Relaxed structures from a DFT study of an adatom of Cr on free-standing monolayer h-BN

They can include metastable forms and reference structures, such as a clean host or a free molecule. Learned potentials proposed many of the starting structures, and made any amorphous part.

A slab (B144CrN144, net moment 6 μB), relaxed in r2SCAN+rVV10:
289
Lattice="29.9931 0 0 -14.9966 25.9748 0 0 0 16" pbc="T T F"
B 2.507 0.004 6.691
B 5.002 0.001 6.683
B 7.5 0 6.694
B 9.998 0 6.706
B 12.497 0 6.711
B 14.997 0 6.71
B 17.496 0 6.71
B 19.995 0 6.71
B 22.494 0 6.71
B 24.993 0 6.7
B 27.491 0.001 6.688
B 29.986 0.004 6.693
N -0.001 1.445 6.681
N 2.5 1.445 6.679
N 5 1.443 6.685
N 7.499 1.443 6.696
N 9.998 1.443 6.708
N 12.497 1.443 6.712
N 14.997 1.443 6.71
N 17.496 1.443 6.71
N 19.995 1.443 6.71
N 22.495 1.443 6.712
N 24.994 1.443 6.702
N 27.493 1.443 6.691
B -1.252 2.167 6.687
B 1.25 2.167 6.682
B 3.752 2.167 6.684
B 6.25 2.165 6.693
B 8.749 2.165 6.704
B 11.248 2.165 6.712
B 13.747 2.165 6.71
B 16.246 2.165 6.71
B 18.746 2.165 6.71
B 21.245 2.165 6.713
B 23.744 2.165 6.709
B 26.243 2.165 6.699
N -1.25 3.608 6.69
N 1.25 3.608 6.684
N 3.75 3.608 6.686
N 6.249 3.608 6.696
N 8.748 3.608 6.707
N 11.247 3.608 6.713
N 13.747 3.608 6.71
N 16.246 3.608 6.71
N 18.746 3.608 6.71
N 21.245 3.608 6.714
N 23.744 3.608 6.712
N 26.244 3.608 6.702
B -2.5 4.33 6.698
B 0 4.33 6.69
B 2.5 4.33 6.688
B 5 4.33 6.693
B 7.499 4.33 6.703
B 9.998 4.329 6.712
B 12.497 4.329 6.712
B 14.997 4.329 6.71
B 17.496 4.329 6.71
B 19.995 4.329 6.71
B 22.495 4.329 6.715
B 24.994 4.33 6.709
N -2.5 5.772 6.703
N 0 5.772 6.696
N 2.499 5.772 6.694
N 4.999 5.772 6.698
N 7.498 5.772 6.706
N 9.998 5.772 6.712
N 12.497 5.772 6.71
N 14.997 5.772 6.71
N 17.496 5.772 6.71
N 19.995 5.772 6.71
N 22.495 5.772 6.714
N 24.994 5.772 6.712
B -3.749 6.494 6.709
B -1.25 6.494 6.701
B 1.25 6.494 6.697
B 3.749 6.494 6.698
B 6.249 6.494 6.704
B 8.748 6.494 6.711
B 11.247 6.494 6.71
B 13.747 6.494 6.71
B 16.246 6.494 6.71
B 18.746 6.494 6.71
B 21.245 6.494 6.71
B 23.744 6.494 6.714
N -3.749 7.937 6.71
N -1.25 7.937 6.706
N 1.25 7.937 6.703
N 3.749 7.937 6.704
N 6.249 7.937 6.708
N 8.748 7.937 6.71
N 11.247 7.937 6.71
N 13.747 7.937 6.71
N 16.246 7.937 6.71
N 18.746 7.937 6.71
N 21.245 7.937 6.71
N 23.744 7.937 6.71
B -4.999 8.658 6.71
B -2.499 8.658 6.709
B 0 8.658 6.707
B 2.5 8.658 6.706
B 4.999 8.658 6.707
B 7.498 8.658 6.71
B 9.998 8.658 6.71
B 12.497 8.658 6.71
B 14.997 8.658 6.71
B 17.496 8.658 6.71
B 19.995 8.658 6.71
B 22.495 8.658 6.71
N -4.999 10.101 6.71
N -2.499 10.101 6.71
N 0 10.101 6.709
N 2.499 10.101 6.709
N 4.999 10.101 6.71
N 7.498 10.101 6.71
N 9.998 10.101 6.71
N 12.497 10.101 6.71
N 14.997 10.101 6.71
N 17.496 10.101 6.71
N 19.995 10.101 6.71
N 22.495 10.101 6.71
B -6.249 10.823 6.71
B -3.749 10.823 6.71
B -1.25 10.823 6.71
B 1.25 10.823 6.71
B 3.749 10.823 6.71
B 6.249 10.823 6.71
B 8.748 10.823 6.71
B 11.247 10.823 6.71
B 13.747 10.823 6.71
B 16.246 10.823 6.71
B 18.746 10.823 6.71
B 21.245 10.823 6.71
N -6.249 12.266 6.71
N -3.749 12.266 6.71
N -1.25 12.266 6.71
N 1.25 12.266 6.71
N 3.749 12.266 6.71
N 6.249 12.266 6.71
N 8.748 12.266 6.71
N 11.247 12.266 6.71
N 13.747 12.266 6.71
N 16.246 12.266 6.712
N 18.746 12.266 6.71
N 21.245 12.266 6.71
B -7.498 12.987 6.71
B -4.999 12.987 6.71
B -2.499 12.987 6.71
B 0 12.987 6.71
B 2.499 12.987 6.71
B 4.999 12.987 6.71
B 7.498 12.987 6.71
B 9.998 12.987 6.71
B 12.497 12.987 6.71
B 14.997 12.987 6.712
B 17.496 12.987 6.713
B 19.995 12.987 6.71
N -7.498 14.43 6.71
N -4.999 14.43 6.71
N -2.499 14.43 6.71
N 0 14.43 6.71
N 2.499 14.43 6.71
N 4.999 14.43 6.71
N 7.498 14.43 6.71
N 9.998 14.43 6.71
N 12.497 14.43 6.711
N 14.997 14.43 6.713
N 17.496 14.43 6.714
N 19.995 14.43 6.712
B -8.748 15.152 6.711
B -6.249 15.152 6.71
B -3.749 15.152 6.71
B -1.25 15.152 6.71
B 1.25 15.152 6.71
B 3.749 15.152 6.71
B 6.249 15.152 6.71
B 8.748 15.152 6.71
B 11.247 15.152 6.71
B 13.747 15.152 6.712
B 16.246 15.152 6.713
B 18.746 15.152 6.713
N -8.748 16.595 6.71
N -6.249 16.595 6.71
N -3.749 16.595 6.71
N -1.25 16.595 6.71
N 1.25 16.595 6.71
N 3.749 16.595 6.71
N 6.249 16.595 6.71
N 8.748 16.595 6.709
N 11.247 16.595 6.709
N 13.747 16.595 6.709
N 16.246 16.595 6.71
N 18.746 16.595 6.711
B -9.998 17.316 6.708
B -7.498 17.316 6.709
B -4.999 17.316 6.71
B -2.499 17.317 6.71
B 0 17.317 6.71
B 2.499 17.317 6.71
B 4.999 17.317 6.71
B 7.498 17.316 6.709
B 9.998 17.316 6.708
B 12.497 17.316 6.707
B 14.996 17.316 6.707
B 17.496 17.316 6.708
N -9.998 18.759 6.702
N -7.498 18.759 6.706
N -4.999 18.76 6.709
N -2.499 18.76 6.71
N 0 18.76 6.71
N 2.499 18.76 6.71
N 4.999 18.76 6.71
N 7.498 18.76 6.709
N 9.998 18.759 6.706
N 12.497 18.759 6.702
N 14.996 18.759 6.7
N 17.496 18.759 6.7
B -11.247 19.48 6.698
B -8.748 19.481 6.701
B -6.248 19.481 6.707
B -3.749 19.481 6.71
B -1.25 19.481 6.71
B 1.25 19.481 6.71
B 3.749 19.481 6.71
B 6.249 19.481 6.71
B 8.748 19.481 6.707
B 11.247 19.481 6.702
B 13.747 19.48 6.698
B 16.246 19.48 6.697
N -11.247 20.923 6.689
N -8.748 20.924 6.695
N -6.249 20.924 6.704
N -3.749 20.924 6.709
N -1.25 20.924 6.71
N 1.25 20.924 6.71
N 3.749 20.924 6.71
N 6.249 20.924 6.71
N 8.748 20.924 6.705
N 11.247 20.924 6.698
N 13.746 20.923 6.691
N 16.246 20.923 6.689
B -12.496 21.642 6.686
B -9.997 21.645 6.69
B -7.498 21.645 6.698
B -4.999 21.646 6.707
B -2.499 21.646 6.71
B 0 21.646 6.71
B 2.499 21.646 6.71
B 4.999 21.646 6.71
B 7.498 21.646 6.708
B 9.997 21.645 6.701
B 12.497 21.645 6.692
B 14.996 21.643 6.687
N -12.496 23.087 6.68
N -9.997 23.088 6.684
N -7.498 23.089 6.694
N -4.999 23.089 6.705
N -2.499 23.089 6.71
N 0 23.089 6.71
N 2.499 23.089 6.71
N 4.999 23.089 6.71
N 7.498 23.089 6.708
N 9.997 23.089 6.699
N 12.497 23.088 6.687
N 14.995 23.087 6.682
B -11.245 23.809 6.682
B -8.747 23.81 6.688
B -6.248 23.81 6.699
B -3.749 23.81 6.709
B -1.25 23.81 6.71
B 1.25 23.81 6.71
B 3.749 23.81 6.71
B 6.248 23.81 6.71
B 8.747 23.81 6.704
B 11.246 23.81 6.693
B 13.745 23.809 6.685
B 16.246 23.802 6.693
N -13.747 25.253 6.709
N -11.245 25.253 6.679
N -8.747 25.253 6.686
N -6.248 25.253 6.699
N -3.749 25.253 6.709
N -1.25 25.253 6.71
N 1.25 25.253 6.71
N 3.749 25.253 6.71
N 6.248 25.253 6.711
N 8.748 25.253 6.704
N 11.246 25.253 6.692
N 13.745 25.253 6.682
Cr -13.743 25.246 9.321

A slab (B81CrN81, charge -1, net moment 5 μB), relaxed in r2SCAN+rVV10:
163
Lattice="22.4948 0 0 -11.2474 19.4811 0 0 0 16" pbc="T T F"
N -8.747 16.594 6.326
N 11.246 16.594 6.323
N -9.998 18.761 6.326
B 9.995 -0.002 6.417
B 12.497 -0.001 6.42
B 14.998 -0.002 6.417
N 0 1.443 6.373
N 2.499 1.443 6.374
N 4.998 1.443 6.393
N 7.497 1.442 6.409
N 9.997 1.442 6.417
N 12.497 1.442 6.419
N 14.996 1.442 6.417
N 17.496 1.442 6.408
N 19.995 1.443 6.391
B -1.247 2.161 6.392
B 1.249 2.16 6.385
B 3.746 2.161 6.393
B 6.245 2.162 6.407
B 8.745 2.163 6.416
B 11.246 2.163 6.42
B 13.747 2.163 6.42
B 16.248 2.163 6.415
B 18.749 2.162 6.405
N -1.25 3.608 6.403
N 1.249 3.608 6.399
N 3.748 3.608 6.404
N 6.248 3.607 6.412
N 8.747 3.607 6.417
N 11.247 3.607 6.42
N 13.747 3.607 6.419
N 16.246 3.607 6.417
N 18.746 3.607 6.411
B -2.498 4.327 6.412
B 0 4.326 6.407
B 2.498 4.326 6.408
B 4.996 4.327 6.412
B 7.496 4.328 6.417
B 9.996 4.329 6.42
B 12.497 4.329 6.421
B 14.997 4.329 6.419
B 17.498 4.328 6.416
N -2.499 5.772 6.416
N 0 5.772 6.414
N 2.499 5.772 6.414
N 4.998 5.772 6.417
N 7.497 5.772 6.419
N 9.997 5.772 6.419
N 12.497 5.772 6.419
N 14.996 5.772 6.419
N 17.496 5.772 6.418
B -3.748 6.493 6.419
B -1.249 6.492 6.418
B 1.249 6.492 6.418
B 3.748 6.492 6.418
B 6.247 6.493 6.42
B 8.747 6.494 6.42
B 11.247 6.495 6.42
B 13.747 6.495 6.419
B 16.247 6.494 6.42
N -3.749 7.937 6.42
N -1.25 7.937 6.42
N 1.249 7.937 6.42
N 3.748 7.937 6.42
N 6.248 7.937 6.42
N 8.747 7.937 6.418
N 11.247 7.937 6.417
N 13.747 7.937 6.416
N 16.246 7.937 6.418
B -4.999 8.659 6.419
B -2.5 8.658 6.421
B 0 8.658 6.422
B 2.499 8.658 6.422
B 4.998 8.658 6.421
B 7.498 8.659 6.419
B 9.997 8.66 6.417
B 12.497 8.661 6.415
B 14.996 8.66 6.416
N -4.999 10.101 6.416
N -2.5 10.101 6.42
N 0 10.101 6.422
N 2.499 10.101 6.422
N 4.998 10.101 6.42
N 7.497 10.101 6.416
N 9.997 10.102 6.41
N 12.497 10.102 6.408
N 14.996 10.102 6.411
B -6.25 10.825 6.411
B -3.75 10.824 6.418
B -1.25 10.823 6.422
B 1.249 10.823 6.423
B 3.749 10.823 6.422
B 6.249 10.824 6.418
B 8.748 10.825 6.411
B 11.247 10.827 6.405
B 13.746 10.827 6.405
N -6.249 12.266 6.403
N -3.749 12.266 6.414
N -1.25 12.265 6.42
N 1.249 12.265 6.422
N 3.748 12.265 6.42
N 6.248 12.266 6.414
N 8.747 12.266 6.402
N 11.247 12.266 6.391
N 13.747 12.266 6.391
B -7.5 12.991 6.392
B -5.001 12.989 6.407
B -2.501 12.988 6.417
B -0.001 12.987 6.422
B 2.499 12.987 6.422
B 5 12.988 6.417
B 7.5 12.989 6.406
B 9.999 12.991 6.391
B 12.497 12.993 6.383
N -7.498 14.43 6.372
N -4.999 14.43 6.399
N -2.5 14.43 6.414
N 0 14.43 6.42
N 2.499 14.43 6.42
N 4.998 14.43 6.414
N 7.498 14.43 6.398
N 9.997 14.43 6.371
N 12.497 14.43 6.355
B -8.75 15.155 6.357
B -6.252 15.154 6.385
B -3.752 15.152 6.407
B -1.251 15.151 6.418
B 1.249 15.151 6.421
B 3.75 15.151 6.418
B 6.251 15.152 6.406
B 8.751 15.154 6.384
B 11.248 15.155 6.356
N -6.249 16.594 6.373
N -3.75 16.594 6.404
N -1.25 16.594 6.417
N 1.249 16.594 6.42
N 3.749 16.594 6.416
N 6.248 16.594 6.402
N 8.747 16.594 6.371
B -9.998 17.316 6.357
B -7.503 17.316 6.359
B -5.004 17.315 6.393
B -2.503 17.315 6.412
B -0.001 17.315 6.42
B 2.5 17.315 6.419
B 5.001 17.315 6.411
B 7.502 17.315 6.391
B 10.001 17.316 6.356
N -7.499 18.759 6.358
N -5 18.759 6.393
N -2.5 18.759 6.411
N -0.001 18.759 6.419
N 2.499 18.759 6.418
N 4.999 18.759 6.411
N 7.498 18.759 6.391
N 9.997 18.759 6.355
B -11.245 19.478 6.358
B -8.751 19.478 6.359
B -6.254 19.478 6.386
B -3.753 19.479 6.407
B 6.252 19.479 6.405
B 8.752 19.478 6.383
Cr 12.436 17.271 9.677

A slab (B81CrN81, charge -1, net moment 5 μB), relaxed in rev-vdW-DF2:
163
Lattice="22.5838 0 0 -11.2919 19.5581 0 0 0 16" pbc="T T F"
B 0.003 -0.001 6.386
B 2.507 -0.001 6.374
B 5.014 -0.001 6.422
N 0 1.451 6.396
N 2.51 1.451 6.383
N 5.019 1.45 6.426
B -1.252 2.172 6.438
B 1.255 2.172 6.404
B 3.761 2.172 6.416
N 1.255 3.624 6.429
N 3.764 3.624 6.438
B 2.509 4.346 6.448
B -8.783 15.217 6.435
B 11.293 15.217 6.443
N -8.78 16.66 6.379
N -6.272 16.661 6.438
N 11.29 16.66 6.391
B -10.037 17.387 6.418
B -7.531 17.385 6.402
B 10.041 17.386 6.423
N -10.037 18.837 6.35
N -7.527 18.835 6.383
N 10.037 18.835 6.406
B 7.524 0 6.487
B 10.035 0.001 6.543
B 17.569 0 6.52
B 20.08 -0.001 6.452
N 7.528 1.45 6.487
N 10.037 1.45 6.543
N 17.566 1.45 6.523
N 20.075 1.45 6.456
B 6.27 2.173 6.464
B 8.78 2.173 6.521
B 18.824 2.173 6.498
N -1.254 3.624 6.46
N 6.273 3.624 6.479
N 8.782 3.623 6.531
N 18.821 3.624 6.512
B -2.507 4.346 6.498
B 0.001 4.346 6.458
B 5.017 4.346 6.471
B 7.526 4.347 6.515
B 17.568 4.347 6.546
N -2.509 5.797 6.52
N 0 5.797 6.488
N 2.509 5.797 6.479
N 5.019 5.797 6.497
N 7.528 5.797 6.533
B -3.762 6.521 6.549
B -1.254 6.52 6.517
B 1.255 6.52 6.498
B 3.763 6.52 6.502
B 6.272 6.521 6.527
N -1.254 7.97 6.542
N 1.255 7.97 6.529
N 3.764 7.97 6.531
N 6.273 7.97 6.548
B 0 8.694 6.547
B 2.509 8.694 6.543
N -6.273 12.316 6.541
N 8.782 12.316 6.548
N 11.292 12.317 6.528
N 13.802 12.317 6.525
B -7.529 13.045 6.514
B -5.02 13.043 6.541
B 10.039 13.045 6.521
B 12.547 13.046 6.505
N -7.527 14.489 6.466
N -5.018 14.489 6.513
N 7.528 14.489 6.533
N 10.037 14.489 6.479
N 12.547 14.489 6.451
B -6.276 15.215 6.475
B -3.766 15.214 6.527
B 6.276 15.214 6.549
B 8.786 15.215 6.495
N -3.764 16.662 6.506
N 6.274 16.662 6.534
N 8.782 16.662 6.463
B -5.022 17.386 6.467
B -2.512 17.386 6.529
B 7.532 17.386 6.497
N -5.018 18.835 6.452
N -2.509 18.835 6.519
N 5.019 18.835 6.548
N 7.529 18.835 6.486
B 12.547 0.001 6.573
B 15.058 0.001 6.566
N 12.547 1.45 6.574
N 15.057 1.45 6.567
B 11.291 2.174 6.564
B 13.802 2.174 6.576
B 16.313 2.173 6.552
N 11.292 3.623 6.571
N 13.802 3.623 6.583
N 16.311 3.623 6.56
B 10.036 4.348 6.559
B 12.547 4.348 6.584
B 15.057 4.348 6.579
N 10.037 5.797 6.57
N 12.547 5.797 6.591
N 15.057 5.797 6.587
N 17.566 5.797 6.56
B 8.782 6.521 6.559
B 11.292 6.522 6.585
B 13.802 6.522 6.593
B 16.312 6.521 6.579
N -3.763 7.97 6.564
N 8.782 7.97 6.57
N 11.292 7.97 6.587
N 13.802 7.97 6.593
N 16.311 7.97 6.584
B -5.018 8.695 6.577
B -2.509 8.694 6.561
B 5.018 8.694 6.55
B 7.528 8.695 6.564
B 10.037 8.696 6.579
B 12.547 8.697 6.587
B 15.056 8.697 6.587
N -5.018 10.143 6.575
N -2.509 10.143 6.572
N 0 10.143 6.569
N 2.509 10.143 6.567
N 5.018 10.143 6.569
N 7.528 10.143 6.57
N 10.037 10.144 6.571
N 12.547 10.144 6.572
N 15.056 10.144 6.574
B -6.273 10.87 6.566
B -3.764 10.869 6.572
B -1.255 10.868 6.575
B 1.255 10.867 6.577
B 3.764 10.868 6.576
B 6.274 10.868 6.572
B 8.783 10.87 6.566
B 11.292 10.872 6.56
B 13.801 10.872 6.56
N -3.763 12.316 6.563
N -1.254 12.316 6.581
N 1.255 12.316 6.589
N 3.764 12.316 6.586
N 6.273 12.316 6.571
B -2.51 13.041 6.569
B 0 13.041 6.587
B 2.51 13.041 6.591
B 5.02 13.041 6.579
B 7.53 13.042 6.553
N -2.509 14.489 6.557
N 0 14.489 6.586
N 2.51 14.489 6.593
N 5.019 14.489 6.574
B -1.256 15.213 6.569
B 1.255 15.213 6.59
B 3.766 15.213 6.584
N -1.255 16.662 6.558
N 1.255 16.662 6.585
N 3.764 16.662 6.577
B -0.001 17.386 6.571
B 2.51 17.386 6.581
B 5.022 17.386 6.555
N 0 18.835 6.565
N 2.51 18.835 6.577
Cr -9.979 17.512 9.65

A slab (B144CrN144, charge -1, net moment 5 μB), relaxed in r2SCAN+rVV10:
289
Lattice="29.9931 0 0 -14.9966 25.9748 0 0 0 16" pbc="T T F"
B 0.004 -0.002 6.407
B 2.496 -0.002 6.406
N 0 1.445 6.434
N 2.5 1.445 6.434
N -11.246 20.925 6.435
N 13.746 20.925 6.437
N 16.246 20.925 6.41
B -12.498 21.652 6.408
B 14.998 21.652 6.41
N -12.495 23.088 6.361
N -9.997 23.089 6.432
N 12.497 23.089 6.435
N 14.994 23.088 6.363
B -13.747 23.812 6.406
B -11.252 23.811 6.406
B 13.752 23.811 6.408
N -13.747 25.257 6.359
N -11.247 25.254 6.404
N 13.747 25.254 6.407
B 4.993 -0.003 6.453
B 7.493 -0.002 6.504
B 9.994 -0.001 6.542
B 22.499 -0.001 6.543
B 25 -0.001 6.506
B 27.5 -0.003 6.455
N 4.998 1.444 6.473
N 7.497 1.444 6.516
N 9.997 1.443 6.549
N 22.496 1.443 6.549
N 24.996 1.444 6.516
N 27.495 1.444 6.474
B -1.246 2.161 6.473
B 1.25 2.161 6.457
B 3.745 2.161 6.473
B 6.244 2.162 6.507
B 8.744 2.163 6.54
B 23.749 2.163 6.54
B 26.249 2.162 6.508
N -1.249 3.609 6.502
N 1.25 3.609 6.491
N 3.749 3.609 6.502
N 6.248 3.609 6.527
N 26.245 3.608 6.527
B -2.496 4.327 6.527
B 0.002 4.327 6.512
B 2.498 4.327 6.512
B 4.996 4.327 6.528
B 7.495 4.328 6.549
B 24.998 4.328 6.548
N -2.498 5.774 6.548
N 0.001 5.774 6.537
N 2.499 5.774 6.538
N 4.998 5.774 6.549
B 1.25 6.493 6.549
B 16.247 15.158 6.55
N -8.747 16.597 6.547
N 13.747 16.597 6.532
N 16.247 16.597 6.524
N 18.746 16.597 6.53
B -9.998 17.322 6.527
B -7.499 17.32 6.549
B 12.498 17.322 6.53
B 14.997 17.324 6.514
B 17.496 17.324 6.512
N -9.997 18.761 6.501
N -7.497 18.761 6.532
N 9.997 18.761 6.536
N 12.497 18.761 6.504
N 14.997 18.761 6.479
N 17.496 18.761 6.478
B -11.249 19.488 6.474
B -8.75 19.485 6.508
B -6.25 19.483 6.54
B 8.75 19.483 6.544
B 11.25 19.485 6.511
B 13.749 19.488 6.476
B 16.247 19.49 6.459
N -8.747 20.925 6.486
N -6.248 20.925 6.528
N 8.748 20.925 6.532
N 11.247 20.925 6.49
B -10.001 21.649 6.455
B -7.502 21.647 6.505
B -5.001 21.647 6.542
B 7.501 21.647 6.545
B 10.001 21.647 6.508
B 12.501 21.649 6.458
N -7.498 23.089 6.496
N -4.999 23.089 6.537
N 7.499 23.089 6.54
N 9.998 23.089 6.499
B -8.753 23.81 6.469
B -6.253 23.81 6.519
B 8.752 23.81 6.521
B 11.253 23.81 6.472
N -8.748 25.254 6.471
N -6.249 25.254 6.521
N 8.749 25.254 6.522
N 11.248 25.254 6.473
B 12.495 0 6.566
B 14.996 0 6.578
B 17.497 0 6.578
B 19.998 0 6.567
N 12.497 1.444 6.571
N 14.997 1.444 6.582
N 17.496 1.444 6.582
N 19.996 1.444 6.571
B 11.245 2.164 6.565
B 13.746 2.164 6.581
B 16.247 2.165 6.586
B 18.747 2.164 6.58
B 21.248 2.164 6.565
N 8.747 3.608 6.553
N 11.247 3.608 6.574
N 13.747 3.608 6.586
N 16.247 3.608 6.591
N 18.746 3.608 6.586
N 21.246 3.608 6.573
N 23.746 3.608 6.552
B 9.995 4.329 6.57
B 12.495 4.329 6.585
B 14.996 4.33 6.592
B 17.497 4.33 6.592
B 19.998 4.329 6.584
B 22.498 4.329 6.568
N 7.498 5.773 6.564
N 9.997 5.773 6.58
N 12.497 5.773 6.591
N 14.997 5.773 6.597
N 17.496 5.773 6.596
N 19.996 5.773 6.589
N 22.496 5.773 6.578
N 24.995 5.773 6.563
B -3.747 6.493 6.563
B -1.248 6.493 6.552
B 3.748 6.493 6.554
B 6.246 6.493 6.565
B 8.746 6.493 6.578
B 11.246 6.494 6.589
B 13.746 6.495 6.597
B 16.247 6.495 6.599
B 18.747 6.495 6.595
B 21.247 6.494 6.587
B 23.747 6.493 6.576
N -3.748 7.938 6.576
N -1.249 7.938 6.569
N 1.25 7.939 6.567
N 3.749 7.938 6.571
N 6.248 7.938 6.578
N 8.747 7.938 6.587
N 11.247 7.938 6.594
N 13.747 7.938 6.599
N 16.247 7.938 6.6
N 18.746 7.938 6.597
N 21.246 7.938 6.592
N 23.746 7.938 6.584
B -4.997 8.659 6.584
B -2.498 8.658 6.578
B 0.001 8.658 6.575
B 2.499 8.658 6.576
B 4.998 8.658 6.581
B 7.497 8.659 6.587
B 9.997 8.659 6.593
B 12.496 8.66 6.598
B 14.996 8.66 6.6
B 17.497 8.66 6.599
B 19.997 8.66 6.596
B 22.496 8.659 6.59
N -4.998 10.103 6.59
N -2.499 10.103 6.587
N 0 10.103 6.586
N 2.5 10.103 6.587
N 4.999 10.103 6.59
N 7.498 10.103 6.593
N 9.997 10.103 6.595
N 12.497 10.103 6.597
N 14.997 10.103 6.596
N 17.496 10.103 6.595
N 19.996 10.103 6.594
N 22.496 10.103 6.592
B -6.248 10.824 6.591
B -3.748 10.824 6.591
B -1.249 10.823 6.59
B 1.25 10.823 6.591
B 3.749 10.823 6.592
B 6.248 10.824 6.594
B 8.747 10.824 6.595
B 11.247 10.825 6.595
B 13.747 10.826 6.594
B 16.247 10.826 6.593
B 18.746 10.826 6.592
B 21.246 10.825 6.592
N -6.248 12.267 6.589
N -3.748 12.267 6.592
N -1.249 12.267 6.594
N 1.25 12.267 6.596
N 3.749 12.267 6.596
N 6.248 12.267 6.596
N 8.748 12.267 6.593
N 11.247 12.268 6.589
N 13.747 12.268 6.585
N 16.247 12.268 6.583
N 18.746 12.268 6.583
N 21.246 12.268 6.586
B -7.498 12.99 6.585
B -4.998 12.989 6.59
B -2.499 12.989 6.594
B 0 12.988 6.596
B 2.5 12.988 6.597
B 4.999 12.989 6.596
B 7.498 12.989 6.593
B 9.998 12.99 6.588
B 12.497 12.991 6.582
B 14.997 12.992 6.578
B 17.496 12.992 6.577
B 19.996 12.991 6.579
N -7.497 14.432 6.575
N -4.998 14.432 6.585
N -2.499 14.432 6.592
N 0 14.432 6.596
N 2.5 14.432 6.597
N 4.999 14.432 6.595
N 7.498 14.432 6.588
N 9.997 14.432 6.579
N 12.497 14.432 6.569
N 14.997 14.433 6.561
N 17.496 14.433 6.56
N 19.996 14.432 6.566
B -8.748 15.156 6.564
B -6.249 15.155 6.576
B -3.749 15.154 6.586
B -1.25 15.153 6.593
B 1.25 15.153 6.596
B 3.749 15.153 6.595
B 6.249 15.154 6.589
B 8.749 15.155 6.58
B 11.248 15.156 6.567
B 13.747 15.157 6.555
B 18.746 15.157 6.553
N -6.248 16.596 6.564
N -3.748 16.596 6.579
N -1.249 16.596 6.589
N 1.25 16.596 6.593
N 3.749 16.596 6.591
N 6.248 16.596 6.583
N 8.748 16.596 6.568
N 11.247 16.597 6.55
B -4.999 17.319 6.568
B -2.5 17.318 6.582
B 0 17.318 6.59
B 2.5 17.318 6.591
B 5 17.318 6.585
B 7.499 17.319 6.571
B 9.999 17.32 6.552
N -4.998 18.76 6.558
N -2.499 18.76 6.576
N 0 18.76 6.585
N 2.5 18.76 6.586
N 4.999 18.76 6.578
N 7.498 18.76 6.561
B -3.75 19.482 6.564
B -1.25 19.482 6.579
B 1.25 19.482 6.585
B 3.75 19.482 6.581
B 6.25 19.482 6.567
N -3.749 20.925 6.557
N -1.249 20.925 6.574
N 1.25 20.925 6.581
N 3.749 20.925 6.576
N 6.248 20.925 6.56
B -2.501 21.646 6.566
B 0 21.646 6.578
B 2.5 21.646 6.578
B 5.001 21.646 6.567
N -2.499 23.089 6.563
N 0 23.089 6.576
N 2.5 23.089 6.576
N 4.999 23.089 6.565
B -3.752 23.81 6.552
B -1.251 23.81 6.571
B 1.25 23.811 6.577
B 3.751 23.81 6.572
B 6.251 23.81 6.554
N -3.749 25.254 6.553
N -1.25 25.254 6.572
N 1.25 25.254 6.578
N 3.75 25.254 6.573
N 6.249 25.254 6.554
Cr -13.718 23.89 9.641
